Relaxed structures from a DFT study of an adlayer of atomic Ni on Ni(111)

They can include metastable forms and reference structures, such as a clean host or a free molecule. Learned potentials proposed many of the starting structures, and made any amorphous part.

A slab (Ni65, net moment 40.4 μB), relaxed in rev-vdW-DF2 with the first 32 atoms held:
65
Lattice="9.8909 0 0 -4.9455 8.5658 0 0 0 20" pbc="T T F"
Ni 0 0 6
Ni 2.473 0 6
Ni 4.946 0 6
Ni 7.418 0 6
Ni -1.236 2.141 6
Ni 1.236 2.141 6
Ni 3.709 2.141 6
Ni 6.182 2.141 6
Ni -2.473 4.283 6
Ni 0 4.283 6
Ni 2.473 4.283 6
Ni 4.946 4.283 6
Ni -3.709 6.424 6
Ni -1.236 6.424 6
Ni 1.236 6.424 6
Ni 3.709 6.424 6
Ni 0 1.428 8.019
Ni 2.473 1.428 8.019
Ni 4.946 1.428 8.019
Ni 7.418 1.428 8.019
Ni -1.236 3.569 8.019
Ni 1.236 3.569 8.019
Ni 3.709 3.569 8.019
Ni 6.182 3.569 8.019
Ni -2.473 5.71 8.019
Ni 0 5.71 8.019
Ni 2.473 5.71 8.019
Ni 4.946 5.71 8.019
Ni -3.709 7.852 8.019
Ni -1.236 7.852 8.019
Ni 1.236 7.852 8.019
Ni 3.709 7.852 8.019
Ni 1.239 0.714 10.037
Ni 3.712 0.711 10.034
Ni 6.185 0.714 10.038
Ni 8.658 0.713 10.032
Ni 0.003 2.852 10.029
Ni 2.473 2.851 10.037
Ni 4.951 2.851 10.038
Ni 7.421 2.852 10.029
Ni -1.234 4.994 10.028
Ni 1.238 4.993 10.032
Ni 3.712 4.993 10.031
Ni 6.185 4.994 10.03
Ni -2.467 7.133 10.038
Ni 0 7.133 10.038
Ni 2.474 7.136 10.031
Ni 4.949 7.136 10.03
Ni 1.238 2.14 12.049
Ni 3.713 2.137 12.034
Ni 6.188 2.141 12.05
Ni 8.658 2.106 12.044
Ni 0.032 4.297 12.041
Ni 2.482 4.284 12.029
Ni 4.942 4.284 12.029
Ni 7.391 4.298 12.038
Ni 1.244 6.426 12.03
Ni 3.712 6.423 12.029
Ni 6.179 6.427 12.029
Ni -2.468 8.564 12.034
Ni 0.002 8.564 12.034
Ni 2.475 8.558 12.03
Ni 4.949 8.557 12.03
Ni -1.233 6.418 12.05
Ni -1.239 3.571 13.803

A slab (Ni65, net moment 40.5 μB), relaxed in rev-vdW-DF2 with the first 32 atoms held:
65
Lattice="9.8909 0 0 -4.9455 8.5658 0 0 0 20" pbc="T T F"
Ni 0 0 6
Ni 2.473 0 6
Ni 4.946 0 6
Ni 7.418 0 6
Ni -1.236 2.141 6
Ni 1.236 2.141 6
Ni 3.709 2.141 6
Ni 6.182 2.141 6
Ni -2.473 4.283 6
Ni 0 4.283 6
Ni 2.473 4.283 6
Ni 4.946 4.283 6
Ni -3.709 6.424 6
Ni -1.236 6.424 6
Ni 1.236 6.424 6
Ni 3.709 6.424 6
Ni 0 1.428 8.019
Ni 2.473 1.428 8.019
Ni 4.946 1.428 8.019
Ni 7.418 1.428 8.019
Ni -1.236 3.569 8.019
Ni 1.236 3.569 8.019
Ni 3.709 3.569 8.019
Ni 6.182 3.569 8.019
Ni -2.473 5.71 8.019
Ni 0 5.71 8.019
Ni 2.473 5.71 8.019
Ni 4.946 5.71 8.019
Ni -3.709 7.852 8.019
Ni -1.236 7.852 8.019
Ni 1.236 7.852 8.019
Ni 3.709 7.852 8.019
Ni 1.24 0.712 10.034
Ni 3.712 0.716 10.039
Ni 6.184 0.711 10.033
Ni 8.658 0.711 10.032
Ni 0.004 2.854 10.032
Ni 2.477 2.854 10.034
Ni 4.948 2.853 10.033
Ni 7.421 2.854 10.032
Ni -1.233 4.996 10.033
Ni 1.24 4.995 10.033
Ni 3.713 4.995 10.022
Ni 6.185 4.995 10.033
Ni -2.474 7.134 10.039
Ni 0.007 7.134 10.039
Ni 2.476 7.136 10.033
Ni 4.949 7.135 10.034
Ni 0.006 0.004 12.031
Ni 7.418 0.006 12.031
Ni -1.233 2.139 12.031
Ni 1.236 2.134 12.031
Ni 3.712 2.141 12.048
Ni 6.189 2.133 12.03
Ni -2.462 4.28 12.03
Ni -0.005 4.281 12.031
Ni 2.444 4.262 12.036
Ni 4.981 4.263 12.036
Ni -3.707 6.422 12.048
Ni -1.234 6.425 12.034
Ni 1.241 6.422 12.047
Ni 3.713 6.46 12.036
Ni -2.469 8.564 12.035
Ni 0.001 8.563 12.034
Ni 3.712 4.995 13.793

A slab (Ni65, net moment 40.5 μB), relaxed in rev-vdW-DF2 with the first 32 atoms held:
65
Lattice="9.8909 0 0 -4.9455 8.5658 0 0 0 20" pbc="T T F"
Ni 0 0 6
Ni 2.473 0 6
Ni 4.946 0 6
Ni 7.418 0 6
Ni -1.236 2.141 6
Ni 1.236 2.141 6
Ni 3.709 2.141 6
Ni 6.182 2.141 6
Ni -2.473 4.283 6
Ni 0 4.283 6
Ni 2.473 4.283 6
Ni 4.946 4.283 6
Ni -3.709 6.424 6
Ni -1.236 6.424 6
Ni 1.236 6.424 6
Ni 3.709 6.424 6
Ni 0 1.428 8.019
Ni 2.473 1.428 8.019
Ni 4.946 1.428 8.019
Ni 7.418 1.428 8.019
Ni -1.236 3.569 8.019
Ni 1.236 3.569 8.019
Ni 3.709 3.569 8.019
Ni 6.182 3.569 8.019
Ni -2.473 5.71 8.019
Ni 0 5.71 8.019
Ni 2.473 5.71 8.019
Ni 4.946 5.71 8.019
Ni -3.709 7.852 8.019
Ni -1.236 7.852 8.019
Ni 1.236 7.852 8.019
Ni 3.709 7.852 8.019
Ni 1.236 0.71 10.039
Ni 3.716 0.71 10.038
Ni 6.185 0.711 10.033
Ni 8.658 0.711 10.034
Ni 0.004 2.853 10.033
Ni 2.476 2.858 10.039
Ni 4.948 2.853 10.033
Ni 7.421 2.852 10.032
Ni -1.232 4.995 10.032
Ni 1.241 4.995 10.033
Ni 3.712 4.995 10.033
Ni 6.185 4.995 10.032
Ni -2.469 7.137 10.033
Ni 0.004 7.137 10.033
Ni 2.476 7.136 10.023
Ni 4.948 7.137 10.033
Ni 2.475 0 12.034
Ni 7.422 0.036 12.036
Ni -1.23 2.146 12.031
Ni 1.24 2.139 12.035
Ni 3.71 2.139 12.034
Ni 6.181 2.147 12.03
Ni -2.469 4.281 12.031
Ni -0.001 4.275 12.031
Ni 2.476 4.282 12.048
Ni 4.953 4.275 12.03
Ni -3.699 6.422 12.03
Ni -1.242 6.422 12.03
Ni 1.206 6.403 12.035
Ni 3.744 6.404 12.036
Ni -4.944 8.563 12.048
Ni 0.004 8.563 12.046
Ni 2.473 7.135 13.793

A slab (Ni68, net moment 42.6 μB), relaxed in rev-vdW-DF2 with the first 32 atoms held:
68
Lattice="9.8909 0 0 -4.9455 8.5658 0 0 0 20" pbc="T T F"
Ni 0 0 6
Ni 2.473 0 6
Ni 4.946 0 6
Ni 7.418 0 6
Ni -1.236 2.141 6
Ni 1.236 2.141 6
Ni 3.709 2.141 6
Ni 6.182 2.141 6
Ni -2.473 4.283 6
Ni 0 4.283 6
Ni 2.473 4.283 6
Ni 4.946 4.283 6
Ni -3.709 6.424 6
Ni -1.236 6.424 6
Ni 1.236 6.424 6
Ni 3.709 6.424 6
Ni 0 1.428 8.019
Ni 2.473 1.428 8.019
Ni 4.946 1.428 8.019
Ni 7.418 1.428 8.019
Ni -1.236 3.569 8.019
Ni 1.236 3.569 8.019
Ni 3.709 3.569 8.019
Ni 6.182 3.569 8.019
Ni -2.473 5.71 8.019
Ni 0 5.71 8.019
Ni 2.473 5.71 8.019
Ni 4.946 5.71 8.019
Ni -3.709 7.852 8.019
Ni -1.236 7.852 8.019
Ni 1.236 7.852 8.019
Ni 3.709 7.852 8.019
Ni 1.244 0.713 10.036
Ni 3.714 0.708 10.046
Ni 6.184 0.712 10.036
Ni 8.659 0.711 10.029
Ni 0.006 2.848 10.031
Ni 7.423 2.848 10.031
Ni -1.231 4.99 10.017
Ni 1.243 4.995 10.039
Ni 3.715 4.99 10.041
Ni 6.186 4.997 10.038
Ni -2.473 7.137 10.024
Ni 0.011 7.136 10.025
Ni 2.478 7.136 10.03
Ni 4.95 7.136 10.029
Ni 2.48 2.85 10.052
Ni 4.949 2.851 10.052
Ni 0.053 4.25 12.026
Ni 7.379 4.253 12.025
Ni -1.23 6.428 11.979
Ni 3.715 6.425 12.034
Ni 2.487 8.564 12.031
Ni 4.941 8.564 12.031
Ni 2.45 0.011 12.059
Ni 4.981 0.013 12.06
Ni 1.242 2.129 12.055
Ni 3.717 2.128 12.068
Ni 6.191 2.129 12.055
Ni 8.661 2.115 12.057
Ni 2.492 4.278 12.058
Ni 4.94 4.279 12.058
Ni 1.281 6.431 12.054
Ni 6.15 6.433 12.051
Ni -1.234 3.655 13.882
Ni -2.425 5.737 13.903
Ni -0.04 5.73 13.903
Ni -1.225 7.806 13.896

A slab (Ni68, net moment 42.3 μB), relaxed in rev-vdW-DF2 with the first 32 atoms held:
68
Lattice="9.8909 0 0 -4.9455 8.5658 0 0 0 20" pbc="T T F"
Ni 0 0 6
Ni 2.473 0 6
Ni 4.946 0 6
Ni 7.418 0 6
Ni -1.236 2.141 6
Ni 1.236 2.141 6
Ni 3.709 2.141 6
Ni 6.182 2.141 6
Ni -2.473 4.283 6
Ni 0 4.283 6
Ni 2.473 4.283 6
Ni 4.946 4.283 6
Ni -3.709 6.424 6
Ni -1.236 6.424 6
Ni 1.236 6.424 6
Ni 3.709 6.424 6
Ni 0 1.428 8.019
Ni 2.473 1.428 8.019
Ni 4.946 1.428 8.019
Ni 7.418 1.428 8.019
Ni -1.236 3.569 8.019
Ni 1.236 3.569 8.019
Ni 3.709 3.569 8.019
Ni 6.182 3.569 8.019
Ni -2.473 5.71 8.019
Ni 0 5.71 8.019
Ni 2.473 5.71 8.019
Ni 4.946 5.71 8.019
Ni -3.709 7.852 8.019
Ni -1.236 7.852 8.019
Ni 1.236 7.852 8.019
Ni 3.709 7.852 8.019
Ni 1.239 0.712 10.03
Ni 3.716 0.71 10.033
Ni 6.193 0.707 10.037
Ni 8.658 0.712 10.036
Ni 7.43 2.849 10.037
Ni 0.003 2.853 10.036
Ni 2.476 2.853 10.03
Ni 4.952 2.851 10.033
Ni -1.226 4.99 10.036
Ni 1.24 4.995 10.036
Ni 3.712 4.994 10.03
Ni 6.189 4.993 10.033
Ni -2.466 7.134 10.033
Ni 0.011 7.131 10.037
Ni 2.476 7.136 10.036
Ni 4.949 7.136 10.03
Ni 1.284 2.114 12.045
Ni 3.735 2.126 12.036
Ni 6.187 2.138 12.029
Ni -2.468 4.28 12.029
Ni 2.52 4.255 12.046
Ni 4.971 4.267 12.037
Ni -3.683 6.409 12.037
Ni -1.232 6.422 12.029
Ni 3.757 6.396 12.045
Ni -4.898 8.538 12.044
Ni -2.447 8.551 12.037
Ni 0.005 8.563 12.029
Ni 7.401 0.009 12.069
Ni 8.638 2.151 12.069
Ni -0.018 4.293 12.068
Ni 1.219 6.434 12.069
Ni -0.039 1.448 13.889
Ni 1.194 3.593 13.888
Ni 2.433 5.734 13.889
Ni 3.67 7.875 13.889

A slab (Ni68, net moment 42.4 μB), relaxed in rev-vdW-DF2 with the first 32 atoms held:
68
Lattice="9.8909 0 0 -4.9455 8.5658 0 0 0 20" pbc="T T F"
Ni 0 0 6
Ni 2.473 0 6
Ni 4.946 0 6
Ni 7.418 0 6
Ni -1.236 2.141 6
Ni 1.236 2.141 6
Ni 3.709 2.141 6
Ni 6.182 2.141 6
Ni -2.473 4.283 6
Ni 0 4.283 6
Ni 2.473 4.283 6
Ni 4.946 4.283 6
Ni -3.709 6.424 6
Ni -1.236 6.424 6
Ni 1.236 6.424 6
Ni 3.709 6.424 6
Ni 0 1.428 8.019
Ni 2.473 1.428 8.019
Ni 4.946 1.428 8.019
Ni 7.418 1.428 8.019
Ni -1.236 3.569 8.019
Ni 1.236 3.569 8.019
Ni 3.709 3.569 8.019
Ni 6.182 3.569 8.019
Ni -2.473 5.71 8.019
Ni 0 5.71 8.019
Ni 2.473 5.71 8.019
Ni 4.946 5.71 8.019
Ni -3.709 7.852 8.019
Ni -1.236 7.852 8.019
Ni 1.236 7.852 8.019
Ni 3.709 7.852 8.019
Ni 1.241 0.711 10.045
Ni 3.71 0.709 10.048
Ni 6.185 0.709 10.038
Ni 8.659 0.711 10.036
Ni 2.479 2.846 10.033
Ni 0.008 2.853 10.039
Ni 4.948 2.851 10.038
Ni 7.424 2.852 10.036
Ni -1.229 4.996 10.04
Ni 1.241 4.993 10.027
Ni 3.717 4.988 10.02
Ni 6.188 4.993 10.036
Ni -2.468 7.134 10.045
Ni 0 7.139 10.033
Ni 2.473 7.14 10.02
Ni 4.956 7.138 10.021
Ni -1.228 2.147 12.04
Ni 6.191 2.139 12.041
Ni 2.484 4.231 12.021
Ni -2.457 4.274 12.04
Ni 1.2 6.447 12.02
Ni 3.725 6.426 11.98
Ni 0.012 0.034 12.054
Ni 4.947 0.007 12.054
Ni 7.42 0.043 12.053
Ni 1.243 2.137 12.053
Ni 3.722 2.13 12.054
Ni -0.015 4.266 12.063
Ni 4.992 4.252 12.053
Ni -3.668 6.406 12.055
Ni -1.232 6.422 12.053
Ni -2.472 8.56 12.065
Ni 1.335 5.04 13.876
Ni 3.732 5.048 13.903
Ni 2.53 7.113 13.901
Ni 4.919 7.12 13.894

A slab (Ni68, net moment 42.8 μB), relaxed in rev-vdW-DF2 with the first 32 atoms held:
68
Lattice="9.8909 0 0 -4.9455 8.5658 0 0 0 20" pbc="T T F"
Ni 0 0 6
Ni 2.473 0 6
Ni 4.946 0 6
Ni 7.418 0 6
Ni -1.236 2.141 6
Ni 1.236 2.141 6
Ni 3.709 2.141 6
Ni 6.182 2.141 6
Ni -2.473 4.283 6
Ni 0 4.283 6
Ni 2.473 4.283 6
Ni 4.946 4.283 6
Ni -3.709 6.424 6
Ni -1.236 6.424 6
Ni 1.236 6.424 6
Ni 3.709 6.424 6
Ni 0 1.428 8.019
Ni 2.473 1.428 8.019
Ni 4.946 1.428 8.019
Ni 7.418 1.428 8.019
Ni -1.236 3.569 8.019
Ni 1.236 3.569 8.019
Ni 3.709 3.569 8.019
Ni 6.182 3.569 8.019
Ni -2.473 5.71 8.019
Ni 0 5.71 8.019
Ni 2.473 5.71 8.019
Ni 4.946 5.71 8.019
Ni -3.709 7.852 8.019
Ni -1.236 7.852 8.019
Ni 1.236 7.852 8.019
Ni 3.709 7.852 8.019
Ni 1.239 0.713 10.041
Ni 3.713 0.709 10.037
Ni 6.187 0.711 10.033
Ni 8.661 0.715 10.036
Ni 7.423 2.848 10.023
Ni 0.006 2.852 10.039
Ni 4.949 2.852 10.042
Ni -1.229 4.994 10.023
Ni 1.241 4.995 10.041
Ni 3.714 4.995 10.041
Ni 6.188 4.995 10.031
Ni -2.469 7.135 10.02
Ni 0.004 7.136 10.033
Ni 2.477 7.135 10.036
Ni 4.949 7.14 10.031
Ni 2.475 2.848 10.05
Ni 2.476 0.04 12.036
Ni 7.425 0 12.037
Ni 6.185 2.128 12.047
Ni 7.389 4.247 12.018
Ni 2.484 4.281 12.04
Ni 4.935 4.271 12.047
Ni -1.191 6.399 12.022
Ni 1.256 6.428 12.047
Ni 6.143 6.4 12.027
Ni 4.977 0.011 12.052
Ni 9.872 0.007 12.057
Ni 1.23 2.144 12.075
Ni 3.719 2.139 12.056
Ni 8.65 2.122 12.066
Ni 0.043 4.284 12.054
Ni 3.706 6.426 12.051
Ni -1.227 3.686 13.87
Ni -2.422 5.718 13.899
Ni -3.643 7.788 13.899
Ni -1.275 7.8 13.891

A slab (Ni70, net moment 43.8 μB), relaxed in rev-vdW-DF2 with the first 32 atoms held:
70
Lattice="9.8909 0 0 -4.9455 8.5658 0 0 0 20" pbc="T T F"
Ni 0 0 6
Ni 2.473 0 6
Ni 4.946 0 6
Ni 7.418 0 6
Ni -1.236 2.141 6
Ni 1.236 2.141 6
Ni 3.709 2.141 6
Ni 6.182 2.141 6
Ni -2.473 4.283 6
Ni 0 4.283 6
Ni 2.473 4.283 6
Ni 4.946 4.283 6
Ni -3.709 6.424 6
Ni -1.236 6.424 6
Ni 1.236 6.424 6
Ni 3.709 6.424 6
Ni 0 1.428 8.019
Ni 2.473 1.428 8.019
Ni 4.946 1.428 8.019
Ni 7.418 1.428 8.019
Ni -1.236 3.569 8.019
Ni 1.236 3.569 8.019
Ni 3.709 3.569 8.019
Ni 6.182 3.569 8.019
Ni -2.473 5.71 8.019
Ni 0 5.71 8.019
Ni 2.473 5.71 8.019
Ni 4.946 5.71 8.019
Ni -3.709 7.852 8.019
Ni -1.236 7.852 8.019
Ni 1.236 7.852 8.019
Ni 3.709 7.852 8.019
Ni 1.243 0.713 10.026
Ni 3.717 0.709 10.025
Ni 6.189 0.71 10.037
Ni 8.658 0.708 10.042
Ni 2.477 2.849 10.027
Ni 4.952 2.85 10.031
Ni 7.426 2.852 10.041
Ni -1.23 4.991 10.041
Ni 1.243 4.996 10.042
Ni 3.717 4.988 10.027
Ni 6.185 4.995 10.043
Ni -2.465 7.136 10.031
Ni 0.007 7.134 10.037
Ni 2.477 7.136 10.034
Ni 4.957 7.136 10.027
Ni 0.008 2.851 10.05
Ni 0.007 0.044 12.036
Ni 3.751 2.114 12.043
Ni 6.202 2.128 12.047
Ni 2.438 4.254 12.036
Ni -1.215 6.413 12.047
Ni 3.724 6.415 11.998
Ni -2.428 8.544 12.043
Ni 0.018 8.555 12.045
Ni 7.407 0.008 12.07
Ni -1.239 2.145 12.055
Ni 1.223 2.149 12.07
Ni 4.993 4.243 12.058
Ni -2.454 4.272 12.057
Ni -0.004 4.283 12.055
Ni -3.651 6.403 12.058
Ni 1.224 6.43 12.07
Ni 2.449 1.442 13.897
Ni 3.629 3.584 13.924
Ni 2.555 5.712 13.933
Ni 3.749 7.78 13.932
Ni -3.762 7.916 13.924
Ni 4.944 5.712 13.955

A slab (Ni70, net moment 44.5 μB), relaxed in rev-vdW-DF2 with the first 32 atoms held:
70
Lattice="9.8909 0 0 -4.9455 8.5658 0 0 0 20" pbc="T T F"
Ni 0 0 6
Ni 2.473 0 6
Ni 4.946 0 6
Ni 7.418 0 6
Ni -1.236 2.141 6
Ni 1.236 2.141 6
Ni 3.709 2.141 6
Ni 6.182 2.141 6
Ni -2.473 4.283 6
Ni 0 4.283 6
Ni 2.473 4.283 6
Ni 4.946 4.283 6
Ni -3.709 6.424 6
Ni -1.236 6.424 6
Ni 1.236 6.424 6
Ni 3.709 6.424 6
Ni 0 1.428 8.019
Ni 2.473 1.428 8.019
Ni 4.946 1.428 8.019
Ni 7.418 1.428 8.019
Ni -1.236 3.569 8.019
Ni 1.236 3.569 8.019
Ni 3.709 3.569 8.019
Ni 6.182 3.569 8.019
Ni -2.473 5.71 8.019
Ni 0 5.71 8.019
Ni 2.473 5.71 8.019
Ni 4.946 5.71 8.019
Ni -3.709 7.852 8.019
Ni -1.236 7.852 8.019
Ni 1.236 7.852 8.019
Ni 3.709 7.852 8.019
Ni 1.232 0.714 10.032
Ni 3.709 0.709 10.039
Ni 6.186 0.714 10.032
Ni 8.654 0.711 10.036
Ni 0 2.847 10.033
Ni 7.418 2.847 10.033
Ni -1.237 4.992 10.024
Ni 1.236 4.994 10.039
Ni 6.183 4.994 10.039
Ni -2.475 7.136 10.024
Ni 0.002 7.136 10.023
Ni 2.477 7.138 10.033
Ni 4.941 7.138 10.033
Ni 2.47 2.85 10.051
Ni 4.948 2.851 10.05
Ni 3.709 4.996 10.051
Ni 2.465 0.045 12.038
Ni 4.954 0.045 12.037
Ni 0.039 4.248 12.037
Ni 7.379 4.247 12.039
Ni -1.237 6.42 11.993
Ni 1.283 6.403 12.038
Ni 6.135 6.402 12.038
Ni 7.434 0.006 12.066
Ni 9.874 0.006 12.065
Ni 1.229 2.134 12.073
Ni 3.709 2.149 12.058
Ni 6.189 2.133 12.072
Ni 8.654 2.119 12.067
Ni 2.484 4.272 12.058
Ni 4.935 4.272 12.057
Ni 3.709 6.428 12.072
Ni -1.235 3.655 13.908
Ni -2.442 5.726 13.94
Ni -0.031 5.725 13.939
Ni -3.632 7.804 13.907
Ni -1.235 7.812 13.939
Ni 1.159 7.804 13.907

A slab (Ni70, net moment 44.4 μB), relaxed in rev-vdW-DF2 with the first 32 atoms held:
70
Lattice="9.8909 0 0 -4.9455 8.5658 0 0 0 20" pbc="T T F"
Ni 0 0 6
Ni 2.473 0 6
Ni 4.946 0 6
Ni 7.418 0 6
Ni -1.236 2.141 6
Ni 1.236 2.141 6
Ni 3.709 2.141 6
Ni 6.182 2.141 6
Ni -2.473 4.283 6
Ni 0 4.283 6
Ni 2.473 4.283 6
Ni 4.946 4.283 6
Ni -3.709 6.424 6
Ni -1.236 6.424 6
Ni 1.236 6.424 6
Ni 3.709 6.424 6
Ni 0 1.428 8.019
Ni 2.473 1.428 8.019
Ni 4.946 1.428 8.019
Ni 7.418 1.428 8.019
Ni -1.236 3.569 8.019
Ni 1.236 3.569 8.019
Ni 3.709 3.569 8.019
Ni 6.182 3.569 8.019
Ni -2.473 5.71 8.019
Ni 0 5.71 8.019
Ni 2.473 5.71 8.019
Ni 4.946 5.71 8.019
Ni -3.709 7.852 8.019
Ni -1.236 7.852 8.019
Ni 1.236 7.852 8.019
Ni 3.709 7.852 8.019
Ni 1.246 0.707 10.038
Ni 6.186 0.709 10.045
Ni 8.662 0.705 10.029
Ni 0.008 2.845 10.015
Ni 7.423 2.848 10.031
Ni 2.483 2.852 10.047
Ni -1.234 4.991 10.02
Ni 1.248 4.996 10.035
Ni 3.717 4.993 10.037
Ni 6.183 4.998 10.032
Ni -2.474 7.141 10.027
Ni 0.013 7.136 10.035
Ni 2.477 7.135 10.038
Ni 4.95 7.137 10.032
Ni 3.712 0.708 10.06
Ni 4.948 2.849 10.052
Ni 1.286 2.119 12.04
Ni 8.622 2.109 12.032
Ni 0.017 4.269 11.987
Ni 7.371 4.253 12.028
Ni -1.233 6.429 11.992
Ni 3.721 6.424 12.037
Ni 4.98 0.012 12.071
Ni 3.726 2.134 12.085
Ni 6.179 2.13 12.057
Ni 2.517 4.29 12.069
Ni 4.945 4.282 12.06
Ni 1.279 6.432 12.079
Ni 6.158 6.426 12.06
Ni 4.946 8.546 12.062
Ni -2.486 8.564 12.099
Ni 2.485 8.553 12.051
Ni 0.012 1.524 13.901
Ni -1.216 3.59 13.933
Ni 1.19 3.615 13.926
Ni -2.418 5.697 13.915
Ni -1.174 7.759 13.924
Ni -0.029 5.674 13.951

A slab (Ni70, net moment 44.2 μB), relaxed in rev-vdW-DF2 with the first 32 atoms held:
70
Lattice="9.8909 0 0 -4.9455 8.5658 0 0 0 20" pbc="T T F"
Ni 0 0 6
Ni 2.473 0 6
Ni 4.946 0 6
Ni 7.418 0 6
Ni -1.236 2.141 6
Ni 1.236 2.141 6
Ni 3.709 2.141 6
Ni 6.182 2.141 6
Ni -2.473 4.283 6
Ni 0 4.283 6
Ni 2.473 4.283 6
Ni 4.946 4.283 6
Ni -3.709 6.424 6
Ni -1.236 6.424 6
Ni 1.236 6.424 6
Ni 3.709 6.424 6
Ni 0 1.428 8.019
Ni 2.473 1.428 8.019
Ni 4.946 1.428 8.019
Ni 7.418 1.428 8.019
Ni -1.236 3.569 8.019
Ni 1.236 3.569 8.019
Ni 3.709 3.569 8.019
Ni 6.182 3.569 8.019
Ni -2.473 5.71 8.019
Ni 0 5.71 8.019
Ni 2.473 5.71 8.019
Ni 4.946 5.71 8.019
Ni -3.709 7.852 8.019
Ni -1.236 7.852 8.019
Ni 1.236 7.852 8.019
Ni 3.709 7.852 8.019
Ni 1.247 0.711 10.039
Ni 3.719 0.71 10.043
Ni 6.186 0.714 10.026
Ni 8.67 0.716 10.032
Ni 0.009 2.854 10.039
Ni 2.48 2.853 10.043
Ni 4.947 2.855 10.033
Ni 7.426 2.855 10.031
Ni -1.229 4.994 10.037
Ni 1.244 4.997 10.042
Ni 3.716 4.989 10.034
Ni 6.186 4.993 10.029
Ni -2.464 7.134 10.037
Ni 0.007 7.135 10.042
Ni 2.482 7.131 10.027
Ni 4.955 7.136 10.031
Ni 6.145 2.156 12.031
Ni 3.713 6.372 12.033
Ni 2.482 8.562 11.996
Ni 0.052 0.01 12.058
Ni 2.489 0 12.052
Ni 1.25 2.141 12.056
Ni 3.7 2.129 12.053
Ni -1.195 2.169 12.059
Ni -2.438 4.3 12.053
Ni 0.017 4.284 12.051
Ni 2.464 4.271 12.053
Ni 4.919 4.258 12.057
Ni -3.67 6.433 12.052
Ni -1.222 6.423 12.05
Ni 1.216 6.403 12.071
Ni -0.023 8.546 12.069
Ni 6.257 0.7 13.931
Ni 7.33 2.825 13.928
Ni 6.118 4.952 13.897
Ni 4.885 7.066 13.929
Ni 2.508 7.198 13.934
Ni 8.647 0.7 13.958

A slab (Ni72, net moment 45.5 μB), relaxed in rev-vdW-DF2 with the first 32 atoms held:
72
Lattice="9.8909 0 0 -4.9455 8.5658 0 0 0 20" pbc="T T F"
Ni 0 0 6
Ni 2.473 0 6
Ni 4.946 0 6
Ni 7.418 0 6
Ni -1.236 2.141 6
Ni 1.236 2.141 6
Ni 3.709 2.141 6
Ni 6.182 2.141 6
Ni -2.473 4.283 6
Ni 0 4.283 6
Ni 2.473 4.283 6
Ni 4.946 4.283 6
Ni -3.709 6.424 6
Ni -1.236 6.424 6
Ni 1.236 6.424 6
Ni 3.709 6.424 6
Ni 0 1.428 8.019
Ni 2.473 1.428 8.019
Ni 4.946 1.428 8.019
Ni 7.418 1.428 8.019
Ni -1.236 3.569 8.019
Ni 1.236 3.569 8.019
Ni 3.709 3.569 8.019
Ni 6.182 3.569 8.019
Ni -2.473 5.71 8.019
Ni 0 5.71 8.019
Ni 2.473 5.71 8.019
Ni 4.946 5.71 8.019
Ni -3.709 7.852 8.019
Ni -1.236 7.852 8.019
Ni 1.236 7.852 8.019
Ni 3.709 7.852 8.019
Ni 1.242 0.709 10.045
Ni 3.713 0.708 10.033
Ni 6.185 0.709 10.021
Ni 8.668 0.712 10.047
Ni 0.006 2.85 10.045
Ni 2.477 2.849 10.033
Ni 4.949 2.85 10.021
Ni 7.431 2.853 10.047
Ni -1.23 4.991 10.045
Ni 1.24 4.991 10.033
Ni 3.712 4.991 10.021
Ni 6.195 4.995 10.047
Ni -2.467 7.133 10.045
Ni 0.004 7.132 10.033
Ni 2.476 7.133 10.021
Ni 4.959 7.136 10.047
Ni 3.675 2.112 12.049
Ni 6.198 2.14 12.008
Ni 2.439 4.253 12.049
Ni 4.962 4.282 12.008
Ni 1.203 6.395 12.049
Ni 3.726 6.423 12.008
Ni -0.034 8.536 12.049
Ni 2.489 8.564 12.008
Ni 0.039 0.01 12.093
Ni 1.239 2.132 12.058
Ni -1.197 2.151 12.093
Ni -2.434 4.293 12.093
Ni 0.002 4.274 12.058
Ni -3.67 6.434 12.093
Ni -1.234 6.415 12.058
Ni -2.47 8.557 12.058
Ni 4.986 1.442 13.954
Ni 7.386 1.399 13.969
Ni 6.15 3.541 13.969
Ni 3.75 3.584 13.954
Ni 2.514 5.725 13.954
Ni 4.914 5.682 13.969
Ni 3.677 7.824 13.969
Ni 1.277 7.867 13.954
